Relaxed structures: CaSn0.5Ti0.5O3/Ca0.5Pb0.5Sn0.5Ti0.5O3 on SrTiO3(001)

Each layer is strained to the substrate's lattice, and an alloy is one ordered cell. In a superlattice, the layers' middles were held while the interfaces relaxed.

Bulk CaSn0.5Ti0.5O3, strained in its (001) plane, started from a⁻a⁻c⁻ tilts (CaSn0.5Ti0.5O3), relaxed in r2SCAN:
{"group": "P-1", "cell": {"a": 5.491, "b": 5.491, "c": 5.519, "alpha": 90.4, "beta": 119.77, "gamma": 119.6}, "sites": [["Ca", "2i", 0.4828, 0.2494, 0.7322], ["O", "2i", 0.0017, 0.7993, 0.3104], ["O", "2i", 0.0975, 0.7433, 0.8408], ["O", "2i", 0.489, 0.6912, 0.6898], ["Sn", "1a", 0, 0, 0], ["Ti", "1g", 0, 0.5, 0.5]]}

Bulk Ca0.5Pb0.5Sn0.5Ti0.5O3, strained in its (001) plane, started from a⁻a⁻c⁺ tilts (Ca0.5Pb0.5Sn0.5Ti0.5O3), relaxed in r2SCAN:
{"group": "P-1", "cell": {"a": 5.524, "b": 5.524, "c": 7.978, "alpha": 90.14, "beta": 90.24, "gamma": 90.0}, "sites": [["Ca", "2i", 0.0307, 0.4974, 0.751], ["O", "2i", 0.0084, 0.9268, 0.7443], ["O", "2i", 0.2007, 0.7113, 0.4594], ["O", "2i", 0.2103, 0.6987, 0.0397], ["O", "2i", 0.2776, 0.2094, 0.5271], ["O", "2i", 0.2904, 0.222, 0.9745], ["O", "2i", 0.4664, 0.555, 0.7557], ["Pb", "2i", 0.4817, 0.9951, 0.2499], ["Sn", "1a", 0, 0, 0], ["Sn", "1h", 0.5, 0.5, 0.5], ["Ti", "1b", 0, 0, 0.5], ["Ti", "1e", 0.5, 0.5, 0]]}

Bulk Ca0.5Pb0.5Sn0.5Ti0.5O3, strained in its (001) plane, started from a⁻a⁻c⁻ tilts (Ca0.5Pb0.5Sn0.5Ti0.5O3), relaxed in r2SCAN:
{"group": "P-1", "cell": {"a": 5.524, "b": 5.524, "c": 8.003, "alpha": 90.1, "beta": 90.33, "gamma": 90.0}, "sites": [["Ca", "2i", 0.0075, 0.507, 0.74], ["O", "2i", 0.0342, 0.9505, 0.7456], ["O", "2i", 0.2012, 0.2884, 0.5023], ["O", "2i", 0.2051, 0.6932, 0.0399], ["O", "2i", 0.2689, 0.7827, 0.464], ["O", "2i", 0.3027, 0.2098, 0.9992], ["O", "2i", 0.4512, 0.5345, 0.7562], ["Pb", "2i", 0.4961, 0.9971, 0.7544], ["Sn", "1a", 0, 0, 0], ["Sn", "1h", 0.5, 0.5, 0.5], ["Ti", "1b", 0, 0, 0.5], ["Ti", "1e", 0.5, 0.5, 0]]}

A superlattice of the two layers (18 Ca, 72 O, 6 Pb, 12 Sn and 12 Ti atoms), relaxed in r2SCAN:
120
Lattice="5.524 0 0 0 5.524 0 -0.1071 -0.0934 47.103" pbc="T T T"
Sn 5.505 0.025 0.013
O 4.306 3.898 0.241
O 3.801 1.124 0.351
Pb 5.494 2.67 1.981
O 2.433 2.921 1.951
Ca 2.782 5.322 2.027
O 0.421 5.484 2.036
O 3.929 1.091 3.681
O 4.353 3.979 3.75
Sn 2.754 2.739 3.986
Ti -0.006 5.513 3.994
O 1.16 1.498 4.23
O 1.582 4.387 4.311
O 5.102 0.005 5.939
Ca 2.73 0.144 5.99
O 3.055 2.555 6.029
Pb 0.013 2.843 5.985
O 1.645 4.329 7.661
O 1.207 1.571 7.774
Ti 2.742 2.728 7.978
Sn 5.504 5.49 7.978
O 4.277 3.885 8.181
O 3.839 1.127 8.294
O 2.433 2.906 9.927
Pb 5.472 2.619 9.971
Ca 2.751 5.312 9.964
O 0.379 5.435 10.017
O 3.9 1.059 11.643
O 4.338 3.941 11.75
Sn 2.732 2.711 11.966
Ti 5.494 5.473 11.966
O 1.126 1.481 12.183
O 1.564 4.363 12.29
O 5.084 -0.013 13.916
Ca 2.713 0.11 13.969
O 3.03 2.517 14.006
Pb -0.008 2.803 13.961
O 1.624 4.296 15.632
O 1.189 1.535 15.738
Sn 5.485 5.456 15.948
Ti 2.719 2.694 15.95
O 4.254 3.856 16.16
O 3.822 1.096 16.266
Pb 5.445 2.581 17.934
O 2.404 2.865 17.89
Ca 2.737 5.278 17.928
O 0.368 5.42 17.981
O 3.886 1.042 19.599
O 4.296 3.932 19.674
Sn 2.708 2.686 19.927
Ti 5.469 5.437 19.917
O 1.117 1.438 20.17
O 1.529 4.327 20.236
Ca 2.677 0.107 21.878
Pb -0.029 2.76 21.924
O 5.034 5.461 21.869
O 3.035 2.505 21.956
O 1.658 4.298 23.545
O 1.161 1.522 23.652
Ti 2.699 2.659 23.913
Sn -0.044 5.401 23.885
O 3.849 1.105 24.243
O 4.292 3.786 24.245
Ca 5.413 2.406 25.836
O 2.206 2.83 25.781
Ca 2.75 5.202 25.8
O 0.428 0.027 25.878
O 3.867 1.016 27.386
O 4.359 3.833 27.388
Sn 2.697 2.67 27.761
Ti 5.457 5.422 27.754
O 1.031 1.499 28.117
O 1.52 4.318 28.126
O 4.947 5.281 29.64
Ca 2.639 0.152 29.689
O 3.196 2.514 29.736
Ca -0.018 2.912 29.685
O 1.588 4.26 31.244
O 1.098 1.559 31.256
Ti 2.687 2.669 31.617
Sn 5.449 5.431 31.617
O 3.786 1.077 31.99
O 4.275 3.778 31.978
O 2.181 2.819 33.506
O 0.422 0.057 33.6
Ca 5.392 2.424 33.554
Ca 2.735 5.186 33.552
O 3.852 1.016 35.128
O 4.342 3.839 35.116
Sn 2.679 2.669 35.489
Ti 5.441 5.431 35.489
O 1.505 4.321 35.849
O 1.016 1.498 35.861
Ca 2.622 0.151 37.425
Ca -0.035 2.913 37.423
O 4.935 5.28 37.377
O 3.176 2.518 37.471
O 1.082 1.559 38.999
O 1.571 4.26 38.985
Ti 2.669 2.669 39.358
Sn 5.432 5.431 39.361
O 3.769 1.078 39.733
O 4.258 3.779 39.723
O 2.162 2.823 41.247
O 0.407 0.055 41.343
Ca 5.373 2.425 41.299
Ca 2.719 5.185 41.294
O 3.834 1.017 42.864
O 4.325 3.836 42.873
Ti 5.423 -0.086 43.236
Sn 2.657 2.665 43.227
O 0.995 1.503 43.601
O 1.489 4.319 43.604
O 4.931 5.307 45.117
Ca 2.605 0.132 45.196
O 3.144 2.504 45.214
Ca -0.059 2.927 45.16
O 1.061 1.548 46.759
O 1.508 4.229 46.76
Ti 2.658 2.675 47.087
